Relaxed structures: Re(0001) on ZnO(10−10) (wurtzite structure)

The metal film is strained to fit the substrate, and the learned potential PET-MAD placed it. DFT then relaxed the substrate's upper half and the film's two nearest planes, with the rest of the film rigid.

The substrate's slab alone (36 O and 36 Zn atoms), relaxed in r2SCAN+rVV10:
72
Lattice="6.4503 5.1955 0 -6.4503 10.391 0 0 0 26.3915" pbc="T T F"
O 0 1.986 5.5
O -3.225 7.181 5.5
O 0 7.181 5.5
O 3.226 7.181 5.5
O -3.225 12.377 5.5
O 0 12.377 5.5
Zn -0.003 0.167 5.771
Zn -3.228 5.362 5.771
Zn -0.003 5.362 5.771
Zn 3.222 5.362 5.771
Zn -3.228 10.557 5.771
Zn -0.003 10.558 5.771
Zn 1.613 2.583 6.318
Zn -1.612 7.779 6.318
Zn 1.613 7.779 6.318
Zn 4.839 7.779 6.318
Zn -1.612 12.974 6.318
Zn 1.613 12.974 6.318
O -1.615 4.55 6.381
O 1.61 4.55 6.381
O 4.835 4.55 6.381
O -4.84 9.746 6.381
O -1.615 9.746 6.381
O 1.61 9.746 6.381
O 1.612 1.973 8.28
Zn -1.613 5.197 8.28
Zn 1.612 5.197 8.28
Zn 4.838 5.197 8.28
O -1.613 7.169 8.28
O 1.612 7.169 8.28
O 4.838 7.169 8.28
Zn -4.838 10.393 8.28
Zn -1.613 10.393 8.28
Zn 1.612 10.393 8.28
O -1.613 12.364 8.28
O 1.612 12.364 8.28
Zn -0.001 2.618 9.129
Zn 3.224 2.618 9.129
Zn -3.226 7.813 9.129
Zn -0.001 7.813 9.129
Zn 3.224 7.813 9.129
Zn -0.001 13.009 9.129
O -0.001 4.583 9.18
O 3.225 4.583 9.18
O -3.226 9.779 9.18
O -0.001 9.778 9.18
O 3.225 9.778 9.18
O -0.001 14.974 9.18
O 0 1.987 11.044
O -3.225 7.182 11.044
O 0 7.182 11.044
O 3.225 7.182 11.044
O -3.225 12.378 11.044
O 0 12.378 11.044
Zn -0.001 0.02 11.136
Zn -3.226 5.216 11.136
Zn -0.001 5.216 11.136
Zn 3.225 5.216 11.136
Zn -3.226 10.411 11.136
Zn -0.001 10.411 11.136
Zn -1.613 2.797 11.659
Zn 1.613 2.797 11.659
Zn -4.838 7.993 11.659
Zn -1.613 7.993 11.659
Zn 1.613 7.993 11.659
Zn -1.613 13.188 11.659
O -1.613 4.617 11.955
O 1.612 4.617 11.955
O 4.837 4.617 11.955
O -4.838 9.812 11.955
O -1.613 9.812 11.955
O 1.612 9.812 11.955

The strained film alone (60 Re atoms), relaxed in r2SCAN+rVV10:
60
Lattice="6.4503 5.1955 0 -6.4503 10.391 0 0 0 26.3915" pbc="T T F"
Re 1.21 3.097 14.347
Re -1.37 4.136 14.347
Re 3.361 4.829 14.347
Re 0.78 5.868 14.347
Re 5.511 6.561 14.347
Re -1.8 6.907 14.347
Re 2.931 7.6 14.347
Re -4.38 7.946 14.347
Re 0.35 8.639 14.347
Re -2.23 9.678 14.347
Re 2.501 10.371 14.347
Re -4.81 10.717 14.347
Re -0.08 11.41 14.347
Re -2.66 12.449 14.347
Re -0.51 14.181 14.347
Re 0.068 0.095 16.414
Re 2.218 1.826 16.414
Re -0.362 2.865 16.414
Re 4.368 3.558 16.414
Re 1.788 4.597 16.414
Re -0.792 5.636 16.414
Re 3.938 6.329 16.414
Re -3.372 6.675 16.414
Re 1.358 7.368 16.414
Re -1.222 8.407 16.414
Re 3.508 9.1 16.414
Re -3.802 9.446 16.414
Re 0.928 10.139 16.414
Re -1.652 11.178 16.414
Re 0.498 12.91 16.414
Re 1.222 3.111 18.688
Re -1.358 4.15 18.688
Re 3.372 4.843 18.688
Re 0.792 5.882 18.688
Re 5.522 6.574 18.688
Re -1.789 6.921 18.688
Re 2.942 7.614 18.688
Re -4.369 7.96 18.688
Re 0.362 8.653 18.688
Re -2.219 9.692 18.688
Re 2.512 10.385 18.688
Re -4.799 10.731 18.688
Re -0.068 11.424 18.688
Re -2.649 12.463 18.688
Re -0.498 14.195 18.688
Re 0.075 0.109 20.913
Re 2.225 1.841 20.913
Re -0.355 2.88 20.913
Re 4.375 3.573 20.913
Re 1.795 4.612 20.913
Re -0.785 5.651 20.913
Re 3.945 6.344 20.913
Re -3.365 6.69 20.913
Re 1.365 7.383 20.913
Re -1.215 8.422 20.913
Re 3.515 9.115 20.913
Re -3.795 9.461 20.913
Re 0.935 10.154 20.913
Re -1.645 11.193 20.913
Re 0.505 12.925 20.913
